Relaxed point defects in La3YO6 (R-3)

Each is one defect in a periodic cell, named by the atoms that it adds and removes. Nearby atoms may have rearranged, and its site needn't be the most stable one. Unless it was free, the lattice is the bulk crystal's, which may come from another functional.

One O vacancy (La18O35Y6, charge +2), loosely relaxed in r2SCAN:
59
Lattice="5.0726 -8.7861 0 -5.0726 -8.7861 0 0 0 -11.7856" pbc="T T T"
O -1.204 -13.322 -10.967
O 2.013 -11.998 -10.893
O -0.754 -9.856 -10.931
O -3.993 -7.399 -10.372
O 0.665 -1.624 -10.351
O 3.355 -8.529 -10.335
La 0.964 -8.21 -10.324
La -2.479 -5.528 -10.309
La 1.53 -3.837 -10.315
Y 0.02 -11.685 -9.81
La -0.947 -15.15 -9.581
La 3.548 -10.78 -9.305
La -2.563 -9.109 -9.341
O -1.045 -7.237 -9.287
O 1.799 -6.097 -9.256
O -0.636 -4.233 -9.285
O 0.679 -13.651 -8.671
O -1.993 -11.437 -8.734
O 1.248 -10.122 -8.682
Y 0.031 -5.856 -7.855
O 3.869 -10.324 -6.969
O -3.113 -9.079 -7.005
La 1.067 -13.961 -6.373
La -2.451 -11.414 -6.445
La 1.561 -9.689 -6.376
O 0.673 -7.458 -6.368
O -1.707 -5.603 -6.398
O 1.069 -4.462 -6.376
Y 0.093 -0.175 -5.737
O -1.043 -13.195 -5.454
O 1.751 -11.974 -5.403
O -0.656 -10.114 -5.419
La -1.542 -7.866 -5.41
La -0.936 -3.547 -5.355
La 2.37 -6.11 -5.23
O 3.145 -8.365 -4.866
O -3.911 -7.144 -4.892
O 0.804 -1.9 -4.73
Y -0.01 -11.716 -3.944
O -1.265 -7.447 -3.1
O -0.783 -4.01 -3.055
O 1.942 -6.11 -3.03
O 0.655 -13.338 -2.519
O -1.733 -11.493 -2.516
O 1.069 -10.328 -2.543
La -3.549 -6.783 -2.487
La 2.562 -8.467 -2.442
La 0.958 -2.388 -2.407
Y -0.053 -5.871 -1.917
La -1.55 -13.703 -1.497
La 2.477 -12.048 -1.459
O 3.976 -10.166 -1.464
La -0.977 -9.377 -1.474
O -3.352 -9.036 -1.476
O -0.681 -15.942 -1.418
O 0.769 -7.752 -0.863
O -2.044 -5.596 -0.844
O 1.222 -4.275 -0.827
Y 0.011 -0.029 -0.022

One O vacancy (La18O35Y6, charge +1, atomic moments summing to 0.3 μB), relaxed in r2SCAN:
59
Lattice="5.0726 -8.7861 0 -5.0726 -8.7861 0 0 0 -11.7856" pbc="T T T"
O -1.216 -13.314 -10.938
O 2.011 -11.979 -10.91
O -0.763 -9.849 -10.933
O 3.344 -8.527 -10.359
O -4 -7.392 -10.358
La 0.96 -8.196 -10.328
La -2.491 -5.512 -10.314
La 1.534 -3.839 -10.322
O 0.661 -1.611 -10.343
Y 0.014 -11.694 -9.812
La -0.962 -15.192 -9.48
La 3.541 -10.773 -9.309
La -2.568 -9.116 -9.323
O -1.064 -7.237 -9.29
O 1.759 -6.089 -9.307
O -0.644 -4.226 -9.285
O 0.731 -13.607 -8.698
O -1.996 -11.441 -8.721
O 1.245 -10.112 -8.695
Y 0.026 -5.859 -7.861
O 3.855 -10.389 -6.97
O -3.082 -9.079 -6.996
La 1.029 -13.992 -6.389
La -2.471 -11.398 -6.423
La 1.561 -9.696 -6.383
O 0.665 -7.463 -6.377
O -1.721 -5.616 -6.419
O 1.08 -4.478 -6.387
Y 0.053 -0.117 -5.807
O -1.056 -13.15 -5.412
O 1.742 -11.974 -5.387
O -0.651 -10.108 -5.395
La -1.541 -7.868 -5.404
La -0.948 -3.547 -5.376
La 2.426 -6.151 -5.284
O 3.112 -8.452 -4.815
O -3.888 -7.162 -4.848
O 0.787 -1.883 -4.76
Y -0.002 -11.721 -3.936
O -1.252 -7.449 -3.091
O -0.774 -4.001 -3.063
O 1.974 -6.114 -3.045
O 0.658 -13.337 -2.495
O -1.734 -11.493 -2.502
O 1.077 -10.336 -2.513
La 2.565 -8.459 -2.451
La -3.541 -6.782 -2.483
La 0.961 -2.361 -2.434
Y -0.029 -5.865 -1.938
La -1.542 -13.712 -1.469
La 2.495 -12.056 -1.457
O 3.988 -10.167 -1.458
La -0.969 -9.385 -1.474
O -3.341 -9.03 -1.465
O -0.665 -15.949 -1.448
O 0.763 -7.743 -0.864
O -2.019 -5.596 -0.846
O 1.228 -4.264 -0.842
Y -5.062 -8.796 -0.019

One La vacancy (La17O36Y6, charge -3), loosely relaxed in r2SCAN:
59
Lattice="5.0726 -8.7861 0 -5.0726 -8.7861 0 0 0 -11.7856" pbc="T T T"
Y 5.059 -8.764 -11.736
O -1.237 -12.872 -11.195
O 1.981 -11.976 -11.002
O -0.736 -9.734 -10.888
O 3.175 -8.925 -10.682
O -3.724 -7.526 -10.581
La 1.074 -8.104 -10.29
La -2.59 -5.539 -10.282
La 1.623 -3.912 -10.284
O 0.656 -1.642 -10.326
Y 0.014 -11.689 -9.819
O 1.564 -6.036 -9.368
La 3.502 -10.83 -9.34
La -2.548 -9.102 -9.327
O -0.709 -4.234 -9.291
O -1.159 -7.222 -9.179
O 1.021 -13.314 -8.657
O -1.964 -11.443 -8.669
O 1.242 -10.033 -8.688
Y -0.027 -5.841 -7.876
O 3.832 -10.376 -6.972
O -3.094 -9.049 -6.954
O -0.767 -15.707 -6.71
La 0.874 -14.075 -6.526
La -2.529 -11.377 -6.383
La 1.547 -9.717 -6.397
O 0.663 -7.477 -6.411
O -1.772 -5.625 -6.371
O 1.048 -4.45 -6.419
Y 5.053 -8.779 -5.834
O -1.091 -13.062 -5.388
O 1.719 -11.954 -5.379
O -0.66 -10.091 -5.382
La -1.555 -7.848 -5.391
La 2.508 -6.205 -5.427
La -0.994 -3.53 -5.405
O 0.763 -1.907 -4.772
O 3.026 -8.572 -4.715
O -3.789 -7.277 -4.674
Y 0.01 -11.718 -3.951
O -1.218 -7.481 -3.061
O 1.987 -6.146 -3.086
O -0.775 -4.035 -3.111
O 0.68 -13.337 -2.516
O -1.729 -11.475 -2.536
O 1.053 -10.339 -2.465
La 0.954 -2.357 -2.471
La 2.57 -8.456 -2.402
La -3.51 -6.814 -2.405
Y 0.004 -5.866 -1.961
O -0.652 -15.949 -1.456
La -1.531 -13.691 -1.488
La 2.514 -12.049 -1.471
O 4.039 -10.196 -1.549
O -3.335 -9.086 -1.488
La -0.962 -9.403 -1.408
O 0.751 -7.712 -0.863
O -1.985 -5.563 -0.867
O 1.215 -4.28 -0.862

One La vacancy (La17O36Y6, charge -2, atomic moments summing to 0.8 μB), loosely relaxed in r2SCAN:
59
Lattice="5.0726 -8.7861 0 -5.0726 -8.7861 0 0 0 -11.7856" pbc="T T T"
Y -0.013 -17.529 -11.733
O -1.224 -12.908 -11.177
O 2.007 -11.975 -10.99
O -0.739 -9.753 -10.886
O 3.192 -8.89 -10.606
O -3.734 -7.514 -10.548
La 1.671 -3.78 -10.355
La 1.023 -8.174 -10.309
La -2.6 -5.546 -10.315
O 0.659 -1.623 -10.322
Y 0.029 -11.705 -9.81
La 3.502 -10.827 -9.36
O 1.532 -5.976 -9.376
La -2.544 -9.089 -9.304
O -0.594 -4.257 -9.33
O -1.109 -7.208 -9.209
O 1.072 -13.304 -8.651
O -1.953 -11.431 -8.678
O 1.255 -10.048 -8.703
Y -0.072 -5.853 -7.788
O 3.829 -10.401 -6.999
O -3.088 -9.043 -6.959
O -0.784 -15.707 -6.759
La 0.863 -14.077 -6.524
La -2.534 -11.375 -6.389
La 1.546 -9.722 -6.396
O 0.653 -7.479 -6.424
O -1.779 -5.634 -6.363
O 1.042 -4.469 -6.403
Y 5.048 -8.783 -5.862
O -1.103 -13.07 -5.395
O 1.717 -11.955 -5.378
O -0.663 -10.095 -5.385
La -1.575 -7.873 -5.362
La 2.516 -6.224 -5.407
La -1.008 -3.528 -5.382
O 0.749 -1.904 -4.783
O 3.029 -8.59 -4.73
O -3.811 -7.277 -4.691
Y 0.005 -11.724 -3.952
O 1.985 -6.142 -3.075
O -0.775 -4.028 -3.095
O -1.222 -7.487 -3.049
O 0.672 -13.343 -2.519
O -1.738 -11.477 -2.541
O 1.056 -10.343 -2.469
La 0.951 -2.338 -2.47
La 2.562 -8.454 -2.419
La -3.518 -6.809 -2.421
Y 0.001 -5.867 -1.953
La -1.531 -13.704 -1.498
La 2.514 -12.059 -1.469
O 4.027 -10.182 -1.524
O -3.342 -9.076 -1.47
O -0.658 -15.951 -1.448
La -0.97 -9.415 -1.422
O -1.991 -5.575 -0.866
O 1.221 -4.265 -0.868
O 0.749 -7.722 -0.841

One Y vacancy (La18O36Y5, charge -3), loosely relaxed in r2SCAN:
59
Lattice="5.0726 -8.7861 0 -5.0726 -8.7861 0 0 0 -11.7856" pbc="T T T"
O -1.199 -13.327 -10.959
O 1.998 -11.949 -10.958
O -0.799 -9.873 -10.958
La 0.922 -8.199 -10.285
La -2.49 -5.493 -10.276
La 1.564 -3.891 -10.277
O 3.181 -8.516 -10.117
O -3.896 -7.281 -10.102
O 0.716 -1.77 -10.109
Y 0.002 -11.714 -9.807
La -0.911 -15.331 -9.428
La 3.589 -10.696 -9.433
La -2.673 -9.111 -9.428
O -1.049 -7.239 -9.259
O 1.728 -6.083 -9.252
O -0.668 -4.254 -9.26
O 0.787 -13.51 -8.67
O -1.952 -11.486 -8.671
O 1.171 -10.136 -8.668
Y 0 -5.857 -7.841
O -0.752 -15.715 -7.017
O 3.839 -10.366 -7.021
O -3.086 -9.069 -7.016
La 0.946 -14.065 -6.411
La -2.511 -11.365 -6.402
La 1.563 -9.722 -6.404
O 0.662 -7.482 -6.392
O -1.739 -5.616 -6.393
O 1.071 -4.471 -6.391
Y -0.001 -0.001 -5.892
O -1.074 -13.104 -5.394
O 1.74 -11.955 -5.389
O -0.663 -10.092 -5.395
La -1.565 -7.855 -5.384
La 2.512 -6.21 -5.386
La -0.947 -3.5 -5.375
O 3.083 -8.505 -4.774
O -3.839 -7.204 -4.769
O 0.757 -1.858 -4.772
Y -0.001 -11.716 -3.946
O -1.169 -7.436 -3.122
O 1.95 -6.087 -3.118
O -0.786 -4.063 -3.118
O 0.667 -13.319 -2.526
O -1.729 -11.49 -2.534
O 1.048 -10.333 -2.527
La 2.677 -8.463 -2.361
La -3.589 -6.878 -2.357
La 0.91 -2.238 -2.362
Y -0.003 -5.859 -1.978
O -0.715 -15.802 -1.678
O 3.895 -10.293 -1.684
O -3.182 -9.056 -1.669
La -1.567 -13.684 -1.511
La 2.49 -12.08 -1.513
La -0.926 -9.371 -1.504
O 0.8 -7.701 -0.832
O -2 -5.624 -0.83
O 1.197 -4.243 -0.829

One Y vacancy (La18O36Y5, charge -2, atomic moments summing to 0.9 μB), loosely relaxed in r2SCAN:
59
Lattice="5.0726 -8.7861 0 -5.0726 -8.7861 0 0 0 -11.7856" pbc="T T T"
O -1.213 -13.338 -10.954
O 1.999 -11.96 -10.95
O -0.789 -9.872 -10.952
La 0.931 -8.195 -10.291
La -2.484 -5.492 -10.28
La 1.568 -3.894 -10.283
O 3.185 -8.522 -10.111
O -3.882 -7.293 -10.13
O 0.721 -1.757 -10.134
Y 0.002 -11.717 -9.804
La -0.914 -15.34 -9.423
La 3.566 -10.692 -9.413
La -2.636 -9.114 -9.411
O -1.054 -7.232 -9.272
O 1.731 -6.072 -9.267
O -0.661 -4.247 -9.279
O 0.782 -13.531 -8.688
O -1.967 -11.479 -8.687
O 1.169 -10.141 -8.674
Y 0.001 -5.853 -7.839
O -0.753 -15.712 -7.017
O 3.836 -10.372 -7.016
O -3.079 -9.069 -7.016
La 0.951 -14.061 -6.411
La -2.515 -11.367 -6.397
La 1.558 -9.719 -6.405
O 0.663 -7.477 -6.402
O -1.737 -5.618 -6.405
O 1.069 -4.471 -6.399
Y 0 -0.002 -5.892
O -1.073 -13.103 -5.387
O 1.738 -11.954 -5.379
O -0.664 -10.096 -5.385
La -1.559 -7.855 -5.382
La 2.515 -6.207 -5.39
La -0.953 -3.506 -5.372
O 3.078 -8.503 -4.774
O -3.836 -7.199 -4.774
O 0.758 -1.862 -4.772
Y -0.002 -11.72 -3.949
O -1.169 -7.429 -3.114
O 1.967 -6.093 -3.1
O -0.781 -4.042 -3.099
O 0.66 -13.327 -2.509
O -1.731 -11.501 -2.519
O 1.051 -10.339 -2.515
La 2.639 -8.457 -2.381
La -3.568 -6.883 -2.375
La 0.915 -2.23 -2.368
Y -0.002 -5.856 -1.983
O 3.881 -10.28 -1.658
O -3.188 -9.05 -1.674
O -0.721 -15.817 -1.648
La -1.568 -13.68 -1.505
La 2.482 -12.083 -1.509
La -0.936 -9.375 -1.497
O 0.79 -7.702 -0.838
O -2 -5.613 -0.837
O 1.213 -4.234 -0.834

One interstitial O atom (La18O37Y6, charge -2), loosely relaxed in r2SCAN:
61
Lattice="5.0726 -8.7861 0 -5.0726 -8.7861 0 0 0 -11.7856" pbc="T T T"
O -1.211 -13.281 -10.954
O -0.756 -9.883 -10.951
O 1.971 -11.982 -10.948
O 3.253 -8.57 -10.596
O -3.978 -7.318 -10.598
O 0.725 -1.687 -10.597
La 0.909 -8.229 -10.314
La -2.504 -5.469 -10.306
La 1.594 -3.891 -10.308
Y 0.003 -11.715 -9.809
O -1.142 -7.222 -9.273
O 1.753 -6.176 -9.274
O -0.606 -4.188 -9.275
La -0.889 -15.465 -9.239
La 3.693 -10.616 -9.248
La -2.8 -9.062 -9.25
O 0.76 -13.629 -8.695
O -2.037 -11.41 -8.696
O 1.282 -10.102 -8.693
O 0.001 0 -8.412
Y 0.002 -5.859 -7.868
O -0.849 -15.519 -6.859
O 3.72 -10.555 -6.864
O -2.865 -9.079 -6.864
La 0.946 -14.016 -6.351
O 0.66 -7.484 -6.421
O -1.737 -5.611 -6.423
O 1.078 -4.476 -6.421
La -2.47 -11.388 -6.35
La 1.525 -9.744 -6.348
Y 0.002 -0.004 -6.178
La -1.519 -7.841 -5.38
La 2.48 -6.181 -5.379
La -0.954 -3.545 -5.371
O -1.093 -13.066 -5.275
O 1.72 -11.989 -5.272
O -0.621 -10.094 -5.279
O 3.039 -8.524 -4.825
O -3.825 -7.156 -4.825
O 0.795 -1.892 -4.826
Y 0.002 -11.716 -3.865
O -1.226 -7.435 -3.056
O 1.98 -6.137 -3.051
O -0.755 -4.01 -3.05
La 2.552 -8.456 -2.5
La -3.517 -6.771 -2.502
La 0.968 -2.358 -2.51
O 0.677 -13.33 -2.435
O -1.737 -11.489 -2.44
O 1.058 -10.322 -2.434
Y -0.001 -5.859 -1.928
O -0.659 -15.962 -1.575
O 4.01 -10.167 -1.574
O -3.347 -9.024 -1.573
La -1.533 -13.731 -1.435
La 2.516 -12.031 -1.433
La -0.981 -9.375 -1.426
O 0.732 -7.725 -0.845
O -1.981 -5.553 -0.841
O 1.254 -4.296 -0.841
Y 0 -0.002 -0.118

One interstitial O atom (La18O37Y6, charge -1, atomic moments summing to 0.9 μB), loosely relaxed in r2SCAN:
61
Lattice="5.0726 -8.7861 0 -5.0726 -8.7861 0 0 0 -11.7856" pbc="T T T"
O -1.218 -13.308 -10.932
O 1.993 -11.973 -10.931
O -0.762 -9.863 -10.932
O -3.968 -7.34 -10.552
O 0.705 -1.684 -10.56
O 3.278 -8.561 -10.538
La 0.935 -8.208 -10.309
La -2.502 -5.481 -10.317
La 1.577 -3.878 -10.315
Y 0.004 -11.717 -9.815
La -0.915 -15.365 -9.27
La 3.625 -10.694 -9.272
La -2.697 -9.103 -9.285
O -1.119 -7.234 -9.279
O 1.758 -6.143 -9.268
O -0.626 -4.204 -9.277
O 0.761 -13.617 -8.696
O -2.019 -11.423 -8.698
O 1.272 -10.113 -8.697
O -5.057 -8.794 -8.545
Y 0.001 -5.86 -7.857
O -0.82 -15.594 -6.899
O 3.775 -10.487 -6.901
O -2.964 -9.057 -6.908
La 0.954 -14.032 -6.358
La -2.493 -11.375 -6.366
La 1.534 -9.727 -6.362
O 0.656 -7.482 -6.407
O -1.738 -5.619 -6.414
O 1.078 -4.477 -6.406
Y 5.066 -8.785 -6.015
La -1.537 -7.85 -5.378
La 2.493 -6.194 -5.374
La -0.959 -3.54 -5.378
O -1.089 -13.072 -5.319
O 1.723 -11.971 -5.311
O -0.639 -10.095 -5.322
O 3.064 -8.527 -4.803
O -3.843 -7.181 -4.801
O 0.773 -1.87 -4.802
Y -0.002 -11.713 -3.885
O -1.229 -7.441 -3.064
O 1.987 -6.126 -3.06
O -0.755 -4.001 -3.059
O 0.671 -13.328 -2.455
O -1.737 -11.492 -2.457
O 1.063 -10.327 -2.45
La 2.547 -8.443 -2.483
La -3.52 -6.77 -2.479
La 0.97 -2.349 -2.477
Y 0.002 -5.859 -1.941
O -0.659 -15.959 -1.541
O 3.998 -10.164 -1.544
O -3.341 -9.021 -1.537
La -1.533 -13.731 -1.441
La 2.514 -12.044 -1.44
La -0.978 -9.383 -1.443
O 0.734 -7.727 -0.841
O -1.982 -5.564 -0.844
O 1.253 -4.293 -0.843
Y 0.001 -0.001 -0.093

One interstitial La atom (La19O36Y6, charge +3), loosely relaxed in r2SCAN:
61
Lattice="5.0726 -8.7861 0 -5.0726 -8.7861 0 0 0 -11.7856" pbc="T T T"
Y 5.072 -8.785 -11.777
O -1.292 -13.217 -11.015
O 1.948 -12.086 -11.016
O -0.652 -9.849 -11.018
La 1.06 -8.141 -10.372
La -2.505 -5.64 -10.364
La 1.444 -3.803 -10.367
O 3.418 -8.493 -10.152
O 0.573 -1.582 -10.153
O -3.995 -7.499 -10.146
Y 0.002 -11.717 -9.888
La -1.067 -14.891 -9.488
La 3.283 -11.044 -9.491
La -2.219 -9.204 -9.502
O -0.971 -7.283 -9.36
O 1.717 -5.99 -9.354
O -0.748 -4.305 -9.355
O 0.756 -13.55 -8.764
O -1.967 -11.448 -8.764
O 1.21 -10.145 -8.762
La -5.066 -8.784 -8.331
Y -0.002 -5.859 -7.856
O -0.721 -15.808 -7.013
O 3.912 -10.294 -7.017
O -3.181 -9.046 -7.013
La 0.975 -14.037 -6.416
La -2.502 -11.4 -6.412
La 1.535 -9.712 -6.415
O 0.674 -7.478 -6.436
O -1.739 -5.633 -6.437
O 1.061 -4.465 -6.436
O -1.073 -13.112 -5.438
O 1.75 -11.95 -5.433
O -0.667 -10.089 -5.442
La -1.511 -7.841 -5.378
La 2.473 -6.167 -5.382
La -0.963 -3.557 -5.374
Y 0 -0.005 -5.356
O 3.035 -8.511 -4.693
O -3.818 -7.161 -4.692
O 0.786 -1.902 -4.692
Y 0.002 -11.717 -3.987
O -1.215 -7.464 -3.083
O 2 -6.118 -3.081
O -0.779 -4.002 -3.081
O 0.656 -13.344 -2.54
O -1.738 -11.469 -2.547
O 1.081 -10.332 -2.544
La 2.545 -8.443 -2.387
La -3.495 -6.768 -2.392
La 0.967 -2.375 -2.394
Y -0.001 -5.858 -1.979
La -1.553 -13.69 -1.562
La 2.49 -12.066 -1.565
La -0.937 -9.385 -1.561
O -0.646 -15.927 -1.332
O 3.982 -10.175 -1.329
O -3.322 -9.047 -1.325
O 0.791 -7.713 -0.859
O -2 -5.61 -0.855
O 1.211 -4.25 -0.855

One interstitial La atom (La19O36Y6, charge +2, atomic moments summing to 0.5 μB), relaxed in r2SCAN:
61
Lattice="5.0726 -8.7861 0 -5.0726 -8.7861 0 0 0 -11.7856" pbc="T T T"
Y 0 0.001 -11.701
O -1.303 -13.204 -11.025
O 1.942 -12.1 -11.025
O -0.633 -9.844 -11.027
La 1.07 -8.144 -10.39
La -2.515 -5.64 -10.39
La 1.444 -3.79 -10.391
O 3.421 -8.5 -10.079
O -4 -7.498 -10.07
O 0.579 -1.574 -10.077
Y 0.001 -11.717 -9.909
La -1.062 -14.906 -9.502
La 3.294 -11.038 -9.505
La -2.23 -9.206 -9.508
O -0.968 -7.281 -9.401
O 1.716 -5.983 -9.394
O -0.749 -4.311 -9.396
O 0.753 -13.542 -8.778
O -1.959 -11.455 -8.779
O 1.206 -10.154 -8.777
La -5.069 -8.785 -8.197
Y -0.001 -5.859 -7.897
O -0.767 -15.738 -7.023
O 3.872 -10.369 -7.023
O -3.102 -9.037 -7.021
O 0.657 -7.478 -6.484
O -1.732 -5.619 -6.487
O 1.075 -4.481 -6.485
La 0.969 -14.035 -6.419
La -2.496 -11.39 -6.42
La 1.53 -9.717 -6.418
O -1.083 -13.104 -5.427
O 1.747 -11.959 -5.421
O -0.658 -10.087 -5.428
La -1.513 -7.832 -5.41
La 2.469 -6.184 -5.411
La -0.951 -3.563 -5.41
Y 0.002 -0.002 -5.205
O 2.952 -8.518 -4.765
O -3.777 -7.083 -4.764
O 0.831 -1.977 -4.765
Y 0.001 -11.716 -3.98
O -1.243 -7.465 -3.093
O 2.014 -6.133 -3.093
O -0.767 -3.978 -3.092
O 0.628 -13.367 -2.543
O -1.746 -11.433 -2.549
O 1.119 -10.346 -2.546
La 2.618 -8.457 -2.415
La -3.558 -6.824 -2.415
La 0.944 -2.29 -2.416
Y 0.002 -5.859 -1.997
La -1.579 -13.677 -1.562
La 2.491 -12.106 -1.561
La -0.907 -9.369 -1.563
O -0.673 -15.894 -1.197
O 3.958 -10.212 -1.191
O -3.274 -9.04 -1.182
O 0.817 -7.707 -0.874
O -2.006 -5.641 -0.875
O 1.193 -4.231 -0.874

One interstitial Y atom (La18O36Y7, charge +3), loosely relaxed in r2SCAN:
61
Lattice="5.0726 -8.7861 0 -5.0726 -8.7861 0 0 0 -11.7856" pbc="T T T"
Y 0 0 -11.729
O -1.301 -13.212 -11.024
O 1.949 -12.094 -11.026
O -0.643 -9.843 -11.026
La 1.069 -8.145 -10.363
La -2.516 -5.646 -10.36
La 1.443 -3.791 -10.356
O 3.452 -8.493 -10.035
O -4.012 -7.527 -10.029
O 0.56 -1.55 -10.035
Y 0.003 -11.716 -9.912
La 3.284 -11.046 -9.451
La -2.214 -9.203 -9.454
La -1.066 -14.888 -9.444
O -0.955 -7.279 -9.36
O 1.711 -5.976 -9.353
O -0.757 -4.319 -9.355
O 0.778 -13.529 -8.764
O -1.96 -11.478 -8.765
O 1.184 -10.138 -8.761
Y -5.068 -8.785 -8.375
Y -0.002 -5.859 -7.858
O -0.665 -15.877 -7.112
O 3.936 -10.21 -7.117
O -3.269 -9.062 -7.114
La 0.983 -14.059 -6.438
La -2.524 -11.399 -6.436
La 1.539 -9.694 -6.432
O 0.671 -7.471 -6.422
O -1.731 -5.633 -6.421
O 1.056 -4.473 -6.42
O -1.067 -13.125 -5.469
O 1.756 -11.94 -5.464
O -0.685 -10.091 -5.469
La -1.515 -7.851 -5.376
La 2.484 -6.173 -5.377
La -0.965 -3.547 -5.368
Y 0.001 -0.003 -5.447
O 3.048 -8.504 -4.711
O -3.813 -7.176 -4.709
O 0.772 -1.896 -4.712
Y 0.001 -11.717 -4.009
O -1.224 -7.459 -3.089
O 2.002 -6.124 -3.087
O -0.774 -3.999 -3.086
O 0.652 -13.347 -2.557
O -1.739 -11.461 -2.562
O 1.087 -10.335 -2.561
La 2.559 -8.452 -2.395
La -3.516 -6.778 -2.396
La 0.964 -2.356 -2.403
Y 0.001 -5.859 -1.972
La -1.55 -13.685 -1.554
La 2.484 -12.069 -1.556
La -0.928 -9.384 -1.551
O -0.65 -15.932 -1.288
O 3.984 -10.174 -1.286
O -3.324 -9.046 -1.284
O 0.812 -7.716 -0.863
O -2.012 -5.624 -0.864
O 1.207 -4.232 -0.861

One interstitial Y atom (La18O36Y7, charge +2, atomic moments summing to 0.5 μB), relaxed in r2SCAN:
61
Lattice="5.0726 -8.7861 0 -5.0726 -8.7861 0 0 0 -11.7856" pbc="T T T"
Y -5.072 -8.785 -11.654
O -1.315 -13.195 -11.031
O 1.94 -12.115 -11.031
O -0.619 -9.838 -11.034
La 1.081 -8.147 -10.383
La -2.524 -5.649 -10.381
La 1.441 -3.779 -10.383
O 3.453 -8.501 -9.966
O -4.017 -7.525 -9.958
O 0.565 -1.546 -9.965
Y 0.002 -11.717 -9.926
La -1.066 -14.9 -9.46
La 3.293 -11.042 -9.465
La -2.224 -9.205 -9.469
O -0.952 -7.282 -9.397
O 1.708 -5.969 -9.39
O -0.758 -4.324 -9.391
O 0.769 -13.529 -8.779
O -1.955 -11.476 -8.781
O 1.187 -10.146 -8.779
Y -5.069 -8.785 -8.268
Y -0.001 -5.86 -7.894
O -0.702 -15.835 -7.101
O 3.921 -10.265 -7.104
O -3.216 -9.046 -7.101
O 0.652 -7.474 -6.472
O -1.727 -5.617 -6.475
O 1.073 -4.487 -6.472
La 0.98 -14.054 -6.44
La -2.518 -11.391 -6.442
La 1.541 -9.699 -6.44
O -1.074 -13.12 -5.463
O 1.757 -11.943 -5.456
O -0.677 -10.087 -5.463
La -1.521 -7.838 -5.409
La 2.476 -6.19 -5.409
La -0.95 -3.555 -5.406
Y 0.002 -0.003 -5.299
O 2.958 -8.51 -4.785
O -3.773 -7.092 -4.783
O 0.821 -1.975 -4.785
Y 0.001 -11.716 -4.006
O -1.25 -7.469 -3.102
O 2.02 -6.136 -3.102
O -0.767 -3.971 -3.1
O 0.621 -13.372 -2.563
O -1.747 -11.424 -2.569
O 1.127 -10.349 -2.566
La 2.64 -8.464 -2.423
La -3.574 -6.838 -2.423
La 0.939 -2.268 -2.424
Y 0.001 -5.859 -1.998
La -1.582 -13.668 -1.554
La 2.485 -12.111 -1.553
La -0.899 -9.371 -1.554
O -0.673 -15.894 -1.146
O 3.957 -10.211 -1.138
O -3.275 -9.041 -1.132
O 0.832 -7.707 -0.876
O -2.014 -5.653 -0.876
O 1.186 -4.219 -0.876

O in place of one La atom (La17O37Y6, charge +1), loosely relaxed in r2SCAN:
60
Lattice="5.0726 -8.7861 0 -5.0726 -8.7861 0 0 0 -11.7856" pbc="T T T"
Y -5.023 -8.723 -11.737
O -1.231 -12.936 -11.129
O 2.059 -11.993 -10.946
O -0.655 -9.779 -10.908
O 3.215 -8.942 -10.663
O -3.66 -7.535 -10.515
La 1.055 -8.258 -10.35
La -2.483 -5.563 -10.333
La 1.658 -3.772 -10.331
O 0.736 -1.629 -10.324
Y 0.056 -11.735 -9.804
La 3.56 -10.877 -9.317
La -2.469 -9.094 -9.293
O -0.917 -7.234 -9.261
O -0.474 -4.322 -9.34
O 2.132 -6.243 -8.916
O 1.114 -13.346 -8.673
O -1.929 -11.431 -8.676
O 1.283 -10.058 -8.704
O 3.473 -6.661 -8.731
Y -0.047 -5.852 -7.759
O 3.8 -6.862 -7.391
O 3.819 -10.384 -6.974
O -3.112 -9.05 -6.982
La 0.935 -13.987 -6.523
La -2.511 -11.378 -6.405
La 1.53 -9.682 -6.408
O -1.763 -5.618 -6.42
O 0.611 -7.455 -6.325
O 1.025 -4.457 -6.348
Y 0.01 -0.107 -5.842
O -1.092 -13.132 -5.427
O 1.69 -11.985 -5.434
O -0.682 -10.104 -5.404
La -1.597 -7.876 -5.376
La -1.016 -3.527 -5.353
La 2.385 -6.139 -5.26
O -3.962 -7.14 -4.892
O 3.089 -8.432 -4.82
O 0.729 -1.849 -4.767
Y -0.008 -11.724 -3.957
O -1.273 -7.46 -3.079
O -0.789 -4.002 -3.069
O 1.951 -6.125 -3.022
O 0.661 -13.319 -2.51
O -1.743 -11.472 -2.537
O 1.061 -10.324 -2.519
La -3.564 -6.773 -2.5
La 2.579 -8.446 -2.428
La 0.955 -2.358 -2.428
Y -0.037 -5.858 -1.931
O -0.645 -15.951 -1.468
O 4.038 -10.162 -1.49
La -0.985 -9.383 -1.458
O -3.348 -9.05 -1.511
La -1.525 -13.702 -1.448
La 2.49 -12.04 -1.446
O 0.753 -7.732 -0.862
O -2.041 -5.579 -0.887
O 1.211 -4.279 -0.824
